Relaxed structures: Pnma IrGe(101) on Pmmn Cu3Al(021)

3 cells of IrGe(101) on 2 of Cu3Al(021), with [10-1] along [100]; the film is strained by −0.2% and −2.9% in the plane and +1.5% along its normal. The learned potential PET-MAD placed the film on the substrate, for up to three pairs of terminations. DFT then relaxed up to 6 Å on each side of the interface, with the rest of the substrate held and the rest of the film rigid, and the same atoms of each slab alone.

The interface (24 Al, 72 Cu, 36 Ge and 36 Ir atoms), relaxed in r2SCAN+rVV10:
168
Lattice="8.3503 0 0 0 10.3395 0 0 0 38.4" pbc="T T F"
Cu 4.171 3.38 6.939
Cu 8.347 3.38 6.939
Cu 4.174 5.961 6.949
Cu 8.349 5.961 6.949
Al 4.172 8.54 6.895
Al 8.347 8.54 6.895
Cu 4.172 0.77 6.973
Cu 8.347 0.77 6.973
Al 2.085 2.066 7.428
Al 6.26 2.066 7.428
Cu 2.086 4.665 7.532
Cu 6.261 4.665 7.532
Cu 2.086 7.238 7.517
Cu 6.261 7.238 7.517
Cu 2.086 9.826 7.519
Cu 6.261 9.826 7.519
Cu 0 2.072 9.092
Cu 4.175 2.072 9.092
Al 0 4.668 9.058
Al 4.175 4.668 9.058
Cu 0 7.252 9.099
Cu 4.175 7.252 9.099
Cu 0 9.828 9.089
Cu 4.175 9.828 9.089
Cu 2.087 0.798 9.749
Cu 6.262 0.798 9.749
Cu 2.087 3.353 9.744
Cu 6.262 3.353 9.744
Cu 2.088 5.961 9.763
Cu 6.263 5.961 9.763
Al 2.088 8.536 9.753
Al 6.263 8.536 9.753
Al 0 0.792 11.262
Al 4.175 0.792 11.262
Cu -0.001 3.371 11.252
Cu 4.174 3.371 11.252
Cu 0 5.952 11.253
Cu 4.175 5.952 11.253
Cu 0.001 8.538 11.268
Cu 4.176 8.538 11.268
Cu 2.088 2.098 11.95
Cu 6.263 2.098 11.95
Al 2.088 4.684 11.954
Al 6.263 4.684 11.954
Cu 2.088 7.272 11.957
Cu 6.263 7.272 11.957
Cu 2.088 9.842 11.961
Cu 6.263 9.842 11.961
Cu 0 2.045 13.449
Cu 4.175 2.045 13.449
Cu 0 4.616 13.452
Cu 4.175 4.616 13.452
Al 0 7.204 13.455
Al 4.175 7.204 13.455
Cu 0 9.79 13.46
Cu 4.175 9.79 13.46
Al 2.104 0.756 14.146
Al 6.256 0.794 14.149
Cu 2.095 5.935 14.146
Cu 2.096 8.525 14.143
Cu 6.271 8.534 14.133
Cu 2.108 3.354 14.152
Cu 6.244 3.35 14.151
Cu 6.267 5.899 14.151
Cu 0.016 0.751 15.642
Al 0.005 3.353 15.607
Cu 4.173 0.76 15.747
Al 4.16 3.346 15.737
Cu 0.008 5.92 15.676
Cu 4.183 5.905 15.686
Cu 0.003 8.528 15.698
Cu 4.21 8.549 15.699
Al 6.268 7.189 16.242
Cu 2.076 2.039 16.298
Cu 2.09 4.661 16.289
Al 2.097 7.245 16.325
Cu 2.116 9.779 16.335
Cu 6.271 9.876 16.274
Cu 6.228 2.081 16.395
Cu 6.257 4.591 16.354
Cu 8.298 2.107 17.778
Cu 8.324 4.575 17.841
Cu 8.342 7.177 17.911
Cu 4.133 7.253 17.895
Al 0.029 9.893 17.881
Cu 4.174 2.022 18.027
Cu 4.157 4.727 18.002
Al 4.165 9.791 18.145
Cu 6.244 8.492 18.228
Cu 2.078 0.78 18.362
Al 2.119 3.352 18.367
Cu 2.029 5.932 18.39
Cu 6.181 5.996 18.377
Cu 6.251 0.73 18.488
Cu 2.03 8.508 18.547
Al 6.137 3.386 18.726
Ge 7.754 5.405 20.045
Ge 7.7 8.524 20.046
Ge 7.934 1.662 20.096
Ir 5.377 9.405 20.436
Ge 2.839 1.77 20.502
Ge 3.039 5.234 20.462
Ir 5.356 1.908 20.615
Ir 1.097 3.668 20.567
Ir 5.396 4.891 20.626
Ir 1.151 10.123 20.585
Ir 1.195 6.994 20.651
Ge 3.162 8.634 20.757
Ir 3.381 3.499 22.344
Ir 3.445 0.198 22.352
Ir 7.632 1.845 22.448
Ir 7.623 5.154 22.444
Ir 3.476 6.8 22.353
Ir 7.574 8.691 22.422
Ge 5.896 6.922 22.475
Ge 5.907 0.132 22.619
Ge 5.838 3.471 22.601
Ge 1.047 0.076 23.123
Ge 1.009 6.95 23.145
Ge 1.046 3.508 23.191
Ge 3.126 8.669 24.084
Ge 3.078 1.805 24.189
Ge 3.087 5.185 24.193
Ge 6.574 1.779 24.81
Ge 6.581 5.235 24.754
Ge 6.585 8.662 24.75
Ir 4.827 0.05 24.889
Ir 0.682 1.763 24.917
Ir 4.824 3.505 24.896
Ir 0.695 5.253 24.908
Ir 4.827 6.943 24.869
Ir 0.718 8.694 24.858
Ir 7.081 0.057 26.616
Ir 7.081 3.504 26.616
Ir 7.081 6.95 26.616
Ir 2.93 1.782 26.653
Ir 2.93 5.229 26.653
Ir 2.93 8.675 26.653
Ge 1.188 0.062 26.778
Ge 1.188 3.508 26.778
Ge 1.188 6.955 26.778
Ge 4.681 0.056 27.393
Ge 4.681 3.503 27.393
Ge 4.681 6.949 27.393
Ge 6.732 1.78 28.367
Ge 6.732 5.226 28.367
Ge 6.732 8.673 28.367
Ge 1.901 1.779 29.025
Ge 1.901 5.226 29.025
Ge 1.901 8.672 29.025
Ir 0.113 0.057 29.07
Ir 0.113 3.504 29.07
Ir 0.113 6.95 29.07
Ir 4.37 1.782 29.157
Ir 4.37 5.229 29.157
Ir 4.37 8.675 29.157
Ir 2.477 0.054 30.697
Ir 2.477 3.501 30.697
Ir 2.477 6.947 30.697
Ir 6.723 1.775 30.829
Ir 6.723 5.222 30.829
Ir 6.723 8.668 30.829
Ge 4.896 0.057 31.039
Ge 4.896 3.503 31.039
Ge 4.896 6.95 31.039
Ge 0.149 0.054 31.528
Ge 0.149 3.5 31.528
Ge 0.149 6.947 31.528

The strained slab of Pnma IrGe(101) alone (36 Ge and 36 Ir atoms), relaxed in r2SCAN+rVV10:
72
Lattice="8.3503 0 0 0 10.3395 0 0 0 25.6" pbc="T T F"
Ge 7.569 5.246 7.027
Ge 7.643 1.811 7.073
Ge 7.604 8.621 7.054
Ge 2.906 5.252 7.436
Ge 2.858 8.622 7.527
Ge 2.807 1.805 7.627
Ir 1.041 3.617 7.689
Ir 1.038 6.898 7.683
Ir 1.024 10.333 7.699
Ir 5.303 5.267 7.908
Ir 5.303 8.608 7.94
Ir 5.296 1.804 7.976
Ir 3.409 0.006 9.356
Ir 3.396 3.598 9.387
Ir 3.386 6.907 9.398
Ge 5.895 0.041 9.543
Ir 7.707 1.798 9.502
Ir 7.674 5.238 9.512
Ir 7.69 8.643 9.505
Ge 5.876 3.534 9.565
Ge 5.872 6.934 9.602
Ge 1.047 0.048 10.172
Ge 1.05 3.523 10.17
Ge 1.049 6.941 10.172
Ge 3.13 1.784 11.144
Ge 3.119 5.231 11.226
Ge 3.12 8.666 11.187
Ge 6.645 1.776 11.801
Ge 6.619 5.222 11.814
Ge 6.631 8.678 11.809
Ir 4.873 0.064 11.888
Ir 0.77 1.787 11.944
Ir 4.873 3.484 11.9
Ir 4.865 6.959 11.912
Ir 0.745 5.23 11.964
Ir 0.753 8.666 11.954
Ir 7.118 0.055 13.653
Ir 2.967 1.78 13.69
Ir 7.118 3.502 13.653
Ir 2.967 5.227 13.69
Ir 7.118 6.948 13.653
Ir 2.967 8.673 13.69
Ge 1.225 0.06 13.815
Ge 1.225 3.507 13.815
Ge 1.225 6.953 13.815
Ge 4.719 0.055 14.43
Ge 4.719 3.501 14.43
Ge 4.719 6.948 14.43
Ge 6.77 1.778 15.403
Ge 6.77 5.225 15.403
Ge 6.77 8.671 15.403
Ir 0.15 0.055 16.107
Ge 1.939 1.777 16.062
Ir 0.15 3.502 16.107
Ge 1.939 5.224 16.062
Ir 0.15 6.948 16.107
Ge 1.939 8.67 16.062
Ir 4.407 1.78 16.194
Ir 4.407 5.227 16.194
Ir 4.407 8.673 16.194
Ir 2.514 0.053 17.734
Ir 2.514 3.499 17.734
Ir 2.514 6.946 17.734
Ir 6.76 1.773 17.866
Ir 6.76 5.22 17.866
Ir 6.76 8.666 17.866
Ge 4.934 0.055 18.076
Ge 4.934 3.501 18.076
Ge 4.934 6.948 18.076
Ge 0.186 0.052 18.564
Ge 0.186 3.499 18.564
Ge 0.186 6.945 18.564
